Relaxed structures from a DFT study of Ba on Si's site in SiC (P63mc)

They can include metastable forms and reference structures, such as a clean host or a free molecule. Learned potentials proposed many of the starting structures, and made any amorphous part.

A periodic cell (BaC48Si47, charge -1, net moment 1 μB), relaxed in HSE06:
96
Lattice="0 0 10.0772 9.2335 5.3309 0 0 10.6619 0" pbc="T T T"
Ba 0.153 0.094 0.02
Si 3.082 5.346 0.003
Si 6.169 10.659 0.003
C 1.53 2.656 1.878
C 4.617 2.666 1.877
C 3.072 5.33 1.884
C 6.151 5.328 1.885
C 1.531 8.002 1.88
C 4.609 7.995 1.877
C 7.692 7.992 1.881
C 3.063 10.661 1.877
C 6.149 10.66 1.884
C 9.227 10.659 1.877
C 7.689 13.329 1.884
C 9.212 5.321 2.423
Si 3.076 1.778 2.507
Si 1.532 4.45 2.51
Si 4.611 4.444 2.51
Si 3.07 7.107 2.509
Si 6.153 7.101 2.512
Si 4.618 9.766 2.51
Si 7.689 9.772 2.51
Si 6.153 12.436 2.51
Si 9.224 12.443 2.512
Si 7.667 4.429 2.61
Si 9.214 7.119 2.618
Si 1.536 9.756 2.619
C 3.071 1.775 4.401
C 4.601 4.435 4.398
C 1.536 4.464 4.393
C 3.089 7.102 4.398
C 6.16 7.104 4.41
C 4.632 9.763 4.393
C 7.693 9.79 4.399
C 6.14 12.432 4.398
C 9.231 12.448 4.41
C 7.633 4.409 4.492
C 9.232 7.172 4.489
C 1.591 9.744 4.49
Si 1.545 2.705 5.029
Si 4.612 2.664 5.028
Si 3.079 5.334 5.022
Si 6.126 5.32 5.049
Si 9.229 5.331 4.999
Si 1.56 7.976 5.049
Si 4.623 7.991 5.03
Si 7.686 8.028 5.049
Si 3.113 10.65 5.03
Si 6.157 10.664 5.022
Si 9.231 10.673 5.03
Si 7.669 13.31 5.049
C 1.558 2.714 6.886
C 4.617 2.667 6.919
C 0.002 5.333 6.921
C 3.081 5.335 6.907
C 6.121 5.324 6.906
C 1.565 7.97 6.907
C 4.619 7.999 6.921
C 7.683 8.034 6.907
C 3.127 10.656 6.887
C 6.159 10.664 6.908
C 7.67 13.302 6.906
C 0.009 0.006 6.975
Si 1.612 0.933 7.439
Si 0 3.555 7.538
Si 3.095 3.572 7.549
Si 6.161 3.559 7.547
Si 7.628 6.259 7.532
Si 0 8.809 7.531
Si 3.078 8.886 7.538
Si 4.64 11.558 7.549
Si 1.545 6.209 7.561
Si 4.611 6.225 7.562
Si 6.149 8.896 7.562
Si 7.695 11.543 7.562
C 2.056 1.188 9.217
C 7.338 6.418 9.299
C 9.226 13.807 9.297
C -0.001 3.529 9.437
C 3.141 3.614 9.445
C 6.171 3.564 9.442
C 3.054 8.899 9.438
C 4.699 11.577 9.445
C 1.558 6.146 9.452
C 4.55 6.239 9.453
C 6.103 8.94 9.453
C 7.677 11.484 9.453
Si 6.097 5.362 10.049
Si 1.528 7.918 10.046
Si 7.622 8.028 10.047
Si 7.691 13.263 10.048
Si 4.643 2.683 10.066
Si 1.608 2.776 10.062
Si 4.599 8.002 10.063
Si 9.228 10.646 10.064
Si 3.208 10.67 10.062

A periodic cell (BaC48Si47, charge -2), relaxed in HSE06:
96
Lattice="0 0 10.0772 9.2335 5.3309 0 0 10.6619 0" pbc="T T T"
Si 3.079 5.331 0.013
Si 6.156 10.664 0.013
Ba 9.23 15.989 0.066
C 1.539 2.655 1.876
C 4.623 2.67 1.88
C 0 5.326 1.88
C 3.078 5.332 1.896
C 6.166 5.337 1.875
C 1.53 8.004 1.876
C 4.611 8 1.88
C 7.695 7.986 1.874
C 3.069 10.669 1.877
C 6.156 10.662 1.896
C 7.705 13.334 1.876
C 0.001 0.002 2.513
Si 3.078 1.778 2.514
Si 1.538 4.438 2.509
Si 4.62 4.445 2.509
Si 0 7.108 2.513
Si 3.072 7.111 2.51
Si 6.155 7.108 2.512
Si 4.612 9.776 2.51
Si 7.694 9.768 2.509
Si 6.159 12.442 2.508
Si 0 1.802 2.622
Si 7.673 4.431 2.622
Si 1.56 9.763 2.622
C 3.071 1.774 4.412
C 4.598 4.435 4.398
C 1.54 4.463 4.398
C 0 7.117 4.411
C 3.094 7.098 4.399
C 6.161 7.105 4.41
C 4.635 9.766 4.398
C 7.692 9.794 4.398
C 6.14 12.429 4.397
C 7.62 4.4 4.495
C 9.231 7.195 4.495
C 1.613 9.731 4.496
Si 0 0.001 4.946
Si 4.61 2.661 5.034
Si 0 5.341 5.034
Si 3.078 5.332 5.034
Si 4.625 7.993 5.034
Si 6.156 10.663 5.035
Si 1.544 2.702 5.051
Si 6.122 5.319 5.05
Si 1.567 7.974 5.052
Si 7.687 8.033 5.051
Si 3.113 10.65 5.052
Si 7.667 13.306 5.051
C 1.55 2.706 6.902
C 4.612 2.665 6.923
C -0.001 5.335 6.923
C 3.077 5.331 6.919
C 6.113 5.322 6.901
C 9.231 5.331 6.946
C 1.568 7.965 6.902
C 4.619 7.995 6.923
C 7.68 8.038 6.902
C 3.118 10.653 6.902
C 6.155 10.663 6.92
C 7.667 13.297 6.902
Si 1.599 0.924 7.516
Si 6.159 3.556 7.542
Si 7.632 6.257 7.514
Si 0.002 8.814 7.516
Si 3.076 8.887 7.543
Si 9.232 8.883 7.542
Si 3.085 3.559 7.57
Si 1.54 6.21 7.57
Si 4.609 6.223 7.57
Si 6.148 8.892 7.57
Si 7.695 11.543 7.57
Si 4.625 11.556 7.57
C 1.938 1.12 9.261
C 7.29 6.457 9.26
C 0.005 8.419 9.261
C 6.181 3.568 9.438
C 3.059 8.898 9.438
C 9.232 8.863 9.438
C 3.139 3.614 9.461
C 1.566 6.135 9.46
C 4.533 6.241 9.46
C 6.095 8.952 9.46
C 7.673 11.47 9.461
C 4.7 11.575 9.461
Si 1.609 2.703 10.034
Si 6.085 5.373 10.034
Si 1.541 7.915 10.035
Si 7.623 8.039 10.034
Si 3.145 10.706 10.034
Si 7.698 13.248 10.035
Si 4.639 2.68 10.064
Si -0.001 5.306 10.063
Si 4.594 8.009 10.064

A periodic cell (BaC48Si47, charge -1, net moment 1 μB), relaxed in HSE06:
96
Lattice="0 0 10.0772 9.2335 5.3309 0 0 10.6619 0" pbc="T T T"
Si 3.08 5.334 0.002
Si 6.159 10.664 0.002
Ba 0.009 0.008 0.136
C 1.537 2.654 1.872
C 4.62 2.668 1.874
C -0.001 5.327 1.873
C 3.077 5.332 1.886
C 6.164 5.335 1.874
C 1.53 8.003 1.873
C 4.613 7.999 1.873
C 7.695 7.986 1.873
C 3.066 10.667 1.872
C 6.155 10.662 1.886
C 7.702 13.333 1.874
Si 3.08 1.779 2.51
Si 1.538 4.444 2.505
Si 4.613 4.442 2.506
C 9.229 5.329 2.525
Si 3.077 7.106 2.506
Si 6.151 7.109 2.511
Si 4.617 9.773 2.505
Si 7.692 9.775 2.506
Si 6.153 12.437 2.506
Si 9.232 12.435 2.511
Si 7.628 4.405 2.625
Si 9.23 7.18 2.627
Si 1.599 9.736 2.626
C 3.072 1.775 4.406
C 4.605 4.436 4.394
C 1.538 4.456 4.392
C 3.088 7.101 4.394
C 6.159 7.105 4.407
C 4.627 9.767 4.392
C 7.693 9.787 4.394
C 6.144 12.433 4.394
C 9.232 12.444 4.407
C 7.654 4.42 4.494
C 9.232 7.153 4.494
C 1.576 9.751 4.494
Si 1.549 2.696 5.046
Si 4.612 2.663 5.032
Si 0 5.336 5.032
Si 3.078 5.331 5.028
Si 6.124 5.326 5.048
Si 1.559 7.972 5.048
Si 4.62 7.995 5.031
Si 7.682 8.027 5.048
Si 3.109 10.657 5.046
Si 6.155 10.662 5.029
Si 7.674 13.304 5.049
Si 9.232 5.331 5.083
C 1.547 2.702 6.897
C 4.613 2.664 6.919
C 0 5.334 6.918
C 3.078 5.33 6.911
C 6.12 5.322 6.9
C 1.564 7.971 6.9
C 4.619 7.996 6.918
C 7.684 8.032 6.899
C 3.113 10.652 6.897
C 6.155 10.663 6.911
C 7.67 13.302 6.9
C -0.001 0.001 6.99
Si 1.606 0.928 7.525
Si -0.001 3.553 7.54
Si 6.158 3.555 7.542
Si 7.629 6.259 7.53
Si 0.002 8.811 7.53
Si 3.076 8.886 7.54
Si 3.085 3.559 7.563
Si 1.542 6.21 7.562
Si 4.608 6.223 7.562
Si 6.148 8.894 7.562
Si 7.694 11.542 7.562
Si 4.625 11.555 7.563
C 1.922 1.11 9.268
C 7.324 6.437 9.279
C 0.003 8.46 9.28
C 0 3.534 9.437
C 6.176 3.567 9.438
C 3.061 8.896 9.437
C 3.136 3.613 9.454
C 1.563 6.144 9.454
C 4.543 6.24 9.454
C 6.102 8.946 9.453
C 7.676 11.478 9.454
C 4.697 11.572 9.454
Si 1.608 2.711 10.026
Si 6.087 5.368 10.029
Si 1.544 7.919 10.028
Si 7.628 8.041 10.028
Si 3.151 10.7 10.026
Si 7.693 13.253 10.029
Si 4.636 2.677 10.058
Si 0 5.311 10.057
Si 4.599 8.008 10.057

A periodic cell (BaC48Si47), relaxed in HSE06:
96
Lattice="0 0 10.0772 9.2335 5.3309 0 0 10.6619 0" pbc="T T T"
Ba 8.876 5.52 0.128
C 1.555 2.651 1.882
C 0.015 5.32 1.874
C 3.093 5.316 1.88
C 6.187 5.325 1.863
C 1.564 7.975 1.892
C 4.628 7.987 1.873
C 7.716 7.969 1.861
C 3.103 10.648 1.892
C 6.172 10.651 1.881
C 4.632 13.316 1.876
C 7.711 13.316 1.884
C 0.082 10.605 2.33
Si 1.551 4.433 2.511
Si 4.62 4.423 2.504
Si 0.02 7.097 2.518
Si 3.094 7.086 2.514
Si 6.159 7.103 2.502
Si 4.638 9.764 2.513
Si 7.71 9.774 2.503
Si 3.094 12.421 2.518
Si 6.165 12.426 2.512
Si 0.041 1.805 2.609
Si 1.635 9.713 2.612
Si 7.683 15.048 2.612
C 1.543 4.44 4.4
C 4.612 4.427 4.385
C 0.009 7.105 4.413
C 3.094 7.092 4.403
C 6.164 7.1 4.392
C 4.634 9.762 4.402
C 7.703 9.782 4.385
C 3.083 12.427 4.414
C 6.158 12.432 4.402
C 0.006 1.789 4.474
C 1.586 9.742 4.494
C 7.681 15.088 4.475
Si 0.008 5.329 5.032
Si 3.08 5.322 5.024
Si 6.128 5.319 5.016
Si 4.624 7.99 5.027
Si 7.69 8.023 5.014
Si 6.162 10.659 5.024
Si 4.62 13.318 5.032
Si 1.559 2.675 5.051
Si 1.563 7.969 5.059
Si 0.017 10.647 5.078
Si 3.11 10.651 5.059
Si 7.693 13.302 5.052
C 1.545 2.68 6.917
C 4.615 2.665 6.92
C 3.069 5.327 6.907
C 6.105 5.319 6.872
C 1.553 7.978 6.922
C 4.614 7.995 6.913
C 7.68 8.042 6.869
C 3.098 10.655 6.922
C 6.153 10.667 6.907
C 9.231 10.66 6.92
C 7.684 13.31 6.919
C 9.212 5.339 6.999
Si 7.608 6.268 7.416
Si 0.001 3.552 7.534
Si 4.588 6.223 7.535
Si 6.139 8.903 7.534
Si 6.157 14.214 7.535
Si 3.084 3.559 7.557
Si 1.538 6.21 7.562
Si 0.004 8.828 7.574
Si 3.074 8.885 7.555
Si 7.691 11.539 7.557
Si 1.586 11.573 7.576
Si 4.622 11.553 7.561
C 7.18 6.524 9.191
C 3.119 3.591 9.449
C 6.181 3.574 9.436
C 4.52 6.247 9.433
C 0.021 8.575 9.37
C 3.069 8.889 9.446
C 9.231 8.859 9.435
C 6.088 8.95 9.431
C 7.678 11.494 9.45
C 1.802 11.685 9.364
C 1.55 6.165 9.451
C 4.663 11.568 9.451
Si 1.602 2.675 10.05
Si 5.99 5.335 10.045
Si 7.615 8.135 10.045
Si 0.003 5.319 10.061
Si 3.051 5.323 10.074
Si 1.549 7.95 10.061
Si 4.586 8.012 10.061
Si 3.109 10.679 10.058
Si 6.145 10.685 10.074
Si 4.628 13.327 10.063
Si 7.712 13.261 10.055

A periodic cell (BaC48Si47, charge +2, net moment 4 μB), relaxed in HSE06:
96
Lattice="0 0 10.0772 9.2335 5.3309 0 0 10.6619 0" pbc="T T T"
Ba 0.007 0.004 0.021
Si 1.593 2.767 0.006
Si 3.079 5.332 0.005
Si 6.044 5.325 0.007
Si 1.6 7.904 0.007
Si 7.645 8.097 0.007
Si 3.191 10.659 0.006
Si 6.157 10.663 0.005
Si 7.634 13.235 0.007
C 1.535 2.66 1.888
C 4.616 2.667 1.877
C 3.076 5.332 1.882
C 6.16 5.331 1.889
C 1.535 8.003 1.888
C 4.615 7.997 1.877
C 7.698 7.991 1.888
C 3.07 10.663 1.888
C 6.155 10.662 1.881
C 9.232 10.662 1.877
C 7.696 13.333 1.889
C 9.231 5.331 2.427
Si 3.082 1.781 2.522
Si 4.603 4.436 2.518
Si 1.537 4.455 2.518
Si 3.086 7.102 2.518
Si 6.148 7.111 2.522
Si 4.626 9.768 2.518
Si 7.692 9.785 2.518
Si 6.142 12.432 2.518
Si 9.231 12.432 2.522
Si 7.629 4.406 2.623
Si 9.232 7.18 2.624
Si 1.599 9.738 2.624
C 3.075 1.777 4.409
C 4.606 4.437 4.399
C 1.537 4.454 4.398
C 3.087 7.103 4.399
C 6.156 7.107 4.409
C 4.626 9.768 4.398
C 7.694 9.785 4.399
C 6.144 12.434 4.398
C 9.232 12.441 4.409
C -0.001 1.809 4.494
C 7.665 4.427 4.493
C 1.566 9.758 4.494
Si 1.556 2.696 5.037
Si 4.615 2.666 5.03
Si 0 5.333 5.03
Si 3.077 5.332 5.023
Si 6.121 5.331 5.037
Si 1.556 7.968 5.037
Si 4.618 7.997 5.029
Si 7.678 8.026 5.037
Si 3.112 10.663 5.037
Si 6.156 10.663 5.023
Si 7.677 13.299 5.037
Si 0 0 5.068
C 1.551 2.7 6.902
C 4.618 2.667 6.919
C 0 5.329 6.919
C 3.078 5.332 6.907
C 6.12 5.325 6.902
C 1.562 7.97 6.902
C 4.614 7.999 6.919
C 7.682 8.03 6.902
C 3.114 10.656 6.902
C 6.156 10.662 6.906
C 7.671 13.301 6.902
C 0 0.001 7.03
Si 1.616 0.934 7.472
Si 0.001 3.556 7.536
Si 3.094 3.57 7.543
Si 6.155 3.554 7.535
Si 1.545 6.2 7.543
Si 4.597 6.227 7.542
Si 7.619 6.263 7.472
Si 0 8.799 7.472
Si 3.079 8.886 7.536
Si 6.141 8.901 7.542
Si 7.691 11.53 7.542
Si 4.638 11.557 7.543
C 1.961 1.133 9.289
C 7.278 6.461 9.291
C 0 8.405 9.291
C 0.001 3.531 9.44
C 3.127 3.596 9.442
C 6.176 3.567 9.439
C 1.552 6.161 9.441
C 4.56 6.243 9.441
C 3.058 8.898 9.44
C 6.11 8.926 9.441
C 7.686 11.491 9.441
C 4.677 11.572 9.442
Si 4.63 2.674 10.073
Si 0.001 5.316 10.073
Si 4.603 8.006 10.073

A periodic cell (BaC48Si47, charge +1, net moment 3 μB), relaxed in DD-RSH-CAM:
96
Lattice="0 0 10.0772 9.2335 5.3309 0 0 10.6619 0" pbc="T T T"
Si 1.575 2.768 -0.001
Si 3.072 5.335 0.002
Si 1.597 7.892 0
Ba 0.079 10.595 0.017
Si 3.187 10.663 0.001
Si 6.147 10.665 0.003
C 1.527 2.663 1.885
C 4.61 2.669 1.875
C 3.069 5.332 1.883
C 6.151 5.335 1.881
C 1.529 8.002 1.886
C 4.612 7.998 1.876
C 7.687 7.997 1.882
C 3.066 10.663 1.886
C 6.149 10.666 1.883
C 9.226 10.664 1.876
C 7.691 13.334 1.885
C 9.222 5.336 2.416
Si 3.075 1.783 2.516
Si 4.604 4.442 2.51
Si 1.531 4.456 2.515
Si 3.083 7.103 2.514
Si 6.148 7.11 2.519
Si 4.62 9.768 2.515
Si 7.685 9.78 2.511
Si 6.136 12.434 2.515
Si 9.225 12.433 2.519
Si 7.62 4.415 2.611
Si 9.216 7.182 2.611
Si 1.589 9.742 2.618
C 3.071 1.775 4.405
C 4.605 4.436 4.396
C 1.534 4.455 4.397
C 3.086 7.101 4.397
C 6.155 7.106 4.411
C 4.623 9.764 4.397
C 7.691 9.783 4.396
C 6.14 12.432 4.397
C 9.229 12.441 4.408
C 7.661 4.425 4.486
C 9.228 7.139 4.488
C 1.564 9.755 4.488
Si 1.549 2.694 5.033
Si 4.611 2.666 5.028
Si 3.078 5.33 5.024
Si 6.122 5.331 5.046
Si 1.556 7.966 5.034
Si 4.62 7.993 5.033
Si 7.675 8.023 5.046
Si 3.109 10.659 5.034
Si 6.153 10.658 5.024
Si 9.228 10.663 5.028
Si 7.672 13.3 5.033
Si 9.228 5.329 5.071
C 1.548 2.698 6.896
C 4.615 2.664 6.917
C 3.079 5.328 6.907
C 6.125 5.323 6.905
C 1.564 7.963 6.898
C 4.616 7.994 6.922
C 7.684 8.025 6.904
C 3.112 10.655 6.898
C 6.151 10.659 6.907
C 9.231 10.658 6.918
C 7.668 13.296 6.896
C 0.001 10.657 7.018
Si 1.608 0.929 7.467
Si 3.09 3.566 7.544
Si 6.153 3.557 7.537
Si 1.545 6.194 7.543
Si 7.608 6.269 7.548
Si -0.001 8.795 7.463
Si 3.081 8.882 7.534
Si 9.228 8.883 7.54
Si 7.686 11.528 7.542
Si 4.634 11.556 7.545
Si 4.605 6.221 7.558
Si 6.146 8.893 7.558
C 1.969 1.145 9.28
C 7.353 6.423 9.318
C 9.231 13.687 9.273
C 3.116 3.599 9.442
C 6.168 3.573 9.436
C 1.542 6.151 9.441
C 3.054 8.897 9.437
C 9.221 8.867 9.439
C 7.676 11.492 9.44
C 4.67 11.582 9.443
C 4.541 6.231 9.451
C 6.104 8.949 9.451
Si 6.084 5.373 10.049
Si 7.622 8.04 10.05
Si 4.623 2.684 10.067
Si 4.607 8.001 10.064
Si 9.22 10.641 10.067
Si 7.621 13.236 10.076

A periodic cell (BaC48Si47), relaxed in DD-RSH-CAM:
96
Lattice="0 0 10.0772 9.2335 5.3309 0 0 10.6619 0" pbc="T T T"
Si 3.08 5.329 0.001
Si 6.166 10.668 0.001
Ba 9.144 5.419 0.059
C 1.543 2.656 1.879
C 0.005 5.328 1.876
C 3.084 5.329 1.883
C 6.165 5.327 1.883
C 1.543 7.997 1.878
C 4.619 7.994 1.875
C 7.702 7.988 1.883
C 3.077 10.658 1.878
C 6.162 10.657 1.883
C 4.622 13.322 1.878
C 7.701 13.327 1.879
Si 1.543 4.446 2.51
Si 4.606 4.431 2.514
Si 0.005 7.106 2.514
Si 3.083 7.1 2.511
Si 6.151 7.107 2.515
Si 4.626 9.769 2.509
Si 7.698 9.784 2.514
C 0.004 10.652 2.456
Si 3.081 12.433 2.516
Si 6.154 12.431 2.511
Si 0.01 1.843 2.621
Si 1.605 9.731 2.61
Si 7.639 15.057 2.619
C 4.605 4.432 4.398
C 1.539 4.452 4.396
C 0.001 7.111 4.409
C 3.088 7.103 4.397
C 6.158 7.105 4.406
C 4.627 9.766 4.395
C 7.697 9.787 4.397
C 3.075 12.435 4.411
C 6.147 12.434 4.399
C 0 1.814 4.49
C 7.661 4.423 4.492
C 1.567 9.757 4.49
Si 1.554 2.693 5.048
Si 0.004 5.335 5.034
Si 3.077 5.331 5.026
Si 6.121 5.325 5.037
Si 1.556 7.971 5.047
Si 4.618 7.996 5.03
Si 7.682 8.028 5.036
Si 3.109 10.657 5.046
Si 6.156 10.664 5.026
Si 4.614 13.322 5.036
Si 7.68 13.301 5.05
Si 9.232 5.331 5.082
C 1.546 2.698 6.903
C 4.613 2.663 6.925
C 0 5.331 6.921
C 3.074 5.329 6.909
C 6.112 5.323 6.897
C 1.561 7.974 6.904
C 4.616 7.997 6.918
C 7.678 8.036 6.896
C 3.109 10.65 6.9
C 6.154 10.665 6.909
C 7.672 13.304 6.909
C 9.226 5.335 7.007
Si 0.003 3.553 7.539
Si 4.594 6.225 7.548
Si 7.624 6.26 7.459
Si 0.003 8.803 7.539
Si 3.075 8.886 7.544
Si 6.141 8.903 7.548
Si 1.618 11.593 7.536
Si 6.156 14.212 7.542
Si 3.086 3.559 7.563
Si 1.542 6.209 7.56
Si 7.694 11.538 7.56
Si 4.624 11.552 7.563
C 7.217 6.495 9.259
C 0.016 8.491 9.31
C 1.919 11.755 9.287
C 0.009 3.528 9.438
C 4.552 6.246 9.443
C 3.069 8.892 9.44
C 6.107 8.934 9.443
C 6.186 14.223 9.442
C 3.139 3.607 9.455
C 1.569 6.151 9.451
C 7.687 11.478 9.451
C 4.698 11.562 9.455
Si 1.621 2.702 10.039
Si 1.554 7.926 10.042
Si 3.151 10.69 10.037
Si 7.705 13.248 10.044
Si 0.011 5.317 10.062
Si 6.037 5.323 10.07
Si 4.598 8.009 10.063
Si 7.643 8.105 10.069
Si 4.636 13.326 10.063

A periodic cell (BaC48Si47, charge -1, net moment 1 μB), relaxed in DD-RSH-CAM:
96
Lattice="0 0 10.0772 9.2335 5.3309 0 0 10.6619 0" pbc="T T T"
Si 3.077 5.338 0.006
Si 6.161 10.66 0.006
C 1.532 2.653 1.879
C 4.617 2.668 1.875
C 3.073 5.33 1.887
C 6.157 5.33 1.882
C 1.53 8.002 1.879
C 4.61 7.997 1.877
C 7.694 7.988 1.879
C 3.062 10.664 1.879
C 6.15 10.661 1.887
C 9.229 10.658 1.876
C 7.692 13.331 1.882
C 9.217 5.323 2.422
Si 3.079 1.779 2.511
Si 1.532 4.446 2.51
Si 4.615 4.444 2.509
Si 3.071 7.109 2.508
Si 6.152 7.103 2.513
Si 4.615 9.769 2.51
Si 7.69 9.77 2.508
Si 6.154 12.439 2.509
Si 9.226 12.441 2.513
Si 7.671 4.431 2.612
Si 9.217 7.117 2.618
Si 1.537 9.758 2.618
C 3.071 1.775 4.405
C 4.599 4.437 4.397
C 1.538 4.464 4.394
C 3.09 7.102 4.397
C 6.161 7.105 4.411
C 4.634 9.765 4.394
C 7.694 9.79 4.397
C 6.14 12.43 4.397
C 9.231 12.448 4.411
C 0 1.847 4.491
C 7.63 4.407 4.494
C 1.598 9.741 4.49
Si 1.545 2.705 5.034
Si 4.613 2.665 5.027
Si 3.078 5.336 5.025
Si 6.125 5.32 5.049
Si 9.231 5.331 4.978
Si 1.562 7.977 5.048
Si 4.624 7.992 5.03
Si 7.688 8.029 5.049
Si 3.113 10.65 5.033
Si 6.159 10.663 5.025
Si 9.232 10.673 5.03
Si 7.668 13.309 5.049
C 1.559 2.714 6.891
C 4.619 2.669 6.918
C 0.002 5.335 6.92
C 3.079 5.34 6.91
C 6.12 5.327 6.905
C 1.563 7.971 6.906
C 4.619 7.999 6.92
C 7.683 8.033 6.906
C 3.128 10.658 6.891
C 6.163 10.662 6.91
C 7.672 13.302 6.905
C 0.007 0.007 6.97
Si 1.612 0.932 7.442
Si 3.097 3.576 7.547
Si 6.163 3.56 7.544
Si 7.626 6.26 7.531
Si 0 8.809 7.532
Si 3.077 8.886 7.536
Si 9.232 8.887 7.536
Si 4.644 11.559 7.547
Si 1.543 6.212 7.563
Si 4.61 6.226 7.565
Si 6.15 8.895 7.563
Si 7.696 11.544 7.565
C 2.052 1.186 9.226
C 7.327 6.426 9.295
C 9.227 13.799 9.295
C 3.14 3.608 9.444
C 6.176 3.567 9.44
C 3.054 8.897 9.436
C 9.23 8.859 9.437
C 4.693 11.578 9.444
C 1.559 6.144 9.455
C 4.543 6.234 9.456
C 6.098 8.943 9.454
C 7.67 11.482 9.456
Si 6.094 5.364 10.048
Si 1.529 7.917 10.046
Si 7.619 8.031 10.047
Si 7.692 13.261 10.048
Ba 0.143 0.083 10.075
Si 4.646 2.684 10.066
Si 1.604 2.772 10.066
Si 4.598 8 10.063
Si 9.225 10.646 10.063
Si 3.202 10.667 10.066

A periodic cell (BaC48Si47, charge -2), relaxed in DD-RSH-CAM:
96
Lattice="0 0 10.0772 9.2335 5.3309 0 0 10.6619 0" pbc="T T T"
Si 3.079 5.331 0.013
Si 6.156 10.664 0.013
Ba 9.23 15.989 0.066
C 1.54 2.655 1.876
C 4.623 2.67 1.88
C 0 5.325 1.88
C 3.078 5.332 1.896
C 6.166 5.338 1.875
C 1.53 8.004 1.876
C 4.611 8 1.88
C 7.695 7.986 1.874
C 3.069 10.67 1.877
C 6.156 10.662 1.895
C 7.705 13.334 1.876
C 0.001 0.002 2.514
Si 3.078 1.779 2.514
Si 1.538 4.438 2.51
Si 4.62 4.445 2.509
Si 0 7.107 2.514
Si 3.072 7.111 2.51
Si 6.154 7.109 2.513
Si 4.612 9.776 2.51
Si 7.694 9.768 2.51
Si 6.159 12.442 2.509
Si 0 1.802 2.621
Si 7.673 4.431 2.621
Si 1.56 9.763 2.621
C 3.07 1.774 4.413
C 4.598 4.434 4.398
C 1.54 4.463 4.398
C 0 7.117 4.412
C 3.094 7.098 4.399
C 6.162 7.104 4.411
C 4.635 9.766 4.398
C 7.692 9.794 4.399
C 6.14 12.429 4.397
C 7.619 4.4 4.494
C 9.231 7.195 4.494
C 1.614 9.731 4.495
Si 0 0.001 4.943
Si 4.61 2.661 5.034
Si 0 5.341 5.034
Si 3.078 5.332 5.034
Si 4.625 7.993 5.035
Si 6.156 10.663 5.035
Si 1.543 2.702 5.051
Si 6.122 5.318 5.051
Si 1.568 7.975 5.052
Si 7.688 8.034 5.052
Si 3.113 10.649 5.052
Si 7.666 13.306 5.052
C 1.549 2.706 6.902
C 4.612 2.664 6.924
C -0.001 5.335 6.923
C 3.077 5.331 6.919
C 6.113 5.322 6.901
C 9.231 5.331 6.944
C 1.567 7.965 6.902
C 4.62 7.995 6.923
C 7.679 8.038 6.902
C 3.118 10.653 6.902
C 6.155 10.664 6.92
C 7.667 13.297 6.902
Si 1.599 0.924 7.515
Si 6.159 3.556 7.542
Si 7.632 6.257 7.513
Si 0.002 8.814 7.515
Si 3.076 8.887 7.542
Si 9.232 8.883 7.542
Si 3.085 3.558 7.571
Si 1.54 6.211 7.57
Si 4.609 6.223 7.571
Si 6.148 8.892 7.57
Si 7.695 11.543 7.571
Si 4.624 11.556 7.57
C 1.94 1.121 9.26
C 7.288 6.458 9.259
C 0.005 8.417 9.261
C 6.181 3.568 9.437
C 3.059 8.898 9.438
C 9.232 8.863 9.437
C 3.138 3.614 9.462
C 1.566 6.136 9.461
C 4.534 6.241 9.461
C 6.095 8.952 9.461
C 7.673 11.47 9.461
C 4.7 11.574 9.462
Si 1.608 2.703 10.034
Si 6.085 5.373 10.034
Si 1.542 7.915 10.035
Si 7.623 8.04 10.034
Si 3.144 10.706 10.034
Si 7.698 13.248 10.035
Si 4.639 2.68 10.064
Si -0.001 5.307 10.063
Si 4.595 8.009 10.063

A periodic cell (BaC48Si47, charge -1, net moment 1 μB), relaxed in DD-RSH-CAM:
96
Lattice="0 0 10.0772 9.2335 5.3309 0 0 10.6619 0" pbc="T T T"
Si 3.08 5.334 0.002
Si 6.16 10.664 0.002
Ba 0.008 0.007 0.135
C 1.538 2.654 1.872
C 4.621 2.668 1.874
C -0.001 5.327 1.873
C 3.077 5.332 1.886
C 6.163 5.335 1.874
C 1.53 8.003 1.873
C 4.612 7.999 1.873
C 7.694 7.986 1.873
C 3.067 10.668 1.872
C 6.155 10.662 1.886
C 7.702 13.332 1.874
Si 3.08 1.779 2.511
Si 1.538 4.444 2.505
Si 4.613 4.442 2.506
C 9.229 5.329 2.526
Si 3.077 7.106 2.506
Si 6.15 7.109 2.512
Si 4.617 9.773 2.505
Si 7.692 9.775 2.506
Si 6.153 12.437 2.506
Si 9.232 12.435 2.512
Si 7.628 4.405 2.624
Si 9.23 7.18 2.626
Si 1.599 9.736 2.625
C 3.072 1.775 4.407
C 4.605 4.436 4.394
C 1.538 4.456 4.393
C 3.088 7.101 4.394
C 6.159 7.105 4.407
C 4.627 9.767 4.393
C 7.693 9.787 4.394
C 6.144 12.433 4.395
C 9.232 12.445 4.407
C 7.653 4.419 4.493
C 9.232 7.153 4.493
C 1.576 9.751 4.493
Si 1.549 2.697 5.047
Si 4.612 2.664 5.032
Si 0 5.336 5.032
Si 3.078 5.331 5.028
Si 6.124 5.325 5.048
Si 1.56 7.972 5.048
Si 4.621 7.995 5.031
Si 7.683 8.027 5.048
Si 3.109 10.656 5.046
Si 6.155 10.662 5.029
Si 7.673 13.304 5.049
Si 9.232 5.331 5.082
C 1.546 2.701 6.897
C 4.613 2.664 6.919
C 0 5.335 6.918
C 3.078 5.33 6.912
C 6.12 5.322 6.9
C 1.563 7.971 6.9
C 4.619 7.995 6.918
C 7.684 8.032 6.899
C 3.112 10.652 6.897
C 6.155 10.664 6.912
C 7.67 13.303 6.901
C -0.001 0.001 6.99
Si 1.606 0.928 7.524
Si -0.001 3.553 7.54
Si 6.157 3.555 7.541
Si 7.629 6.259 7.529
Si 0.002 8.81 7.529
Si 3.077 8.886 7.54
Si 3.085 3.559 7.563
Si 1.542 6.21 7.562
Si 4.608 6.223 7.562
Si 6.148 8.893 7.562
Si 7.694 11.542 7.563
Si 4.624 11.555 7.563
C 1.924 1.111 9.267
C 7.322 6.438 9.278
C 0.003 8.458 9.279
C 0 3.534 9.437
C 6.177 3.567 9.437
C 3.061 8.896 9.436
C 3.136 3.613 9.455
C 1.564 6.144 9.454
C 4.543 6.24 9.454
C 6.102 8.946 9.454
C 7.676 11.478 9.454
C 4.697 11.572 9.455
Si 1.608 2.711 10.026
Si 6.087 5.367 10.029
Si 1.544 7.919 10.028
Si 7.628 8.042 10.028
Si 3.151 10.7 10.026
Si 7.692 13.253 10.029
Si 4.635 2.677 10.057
Si 0 5.312 10.056
Si 4.599 8.008 10.056
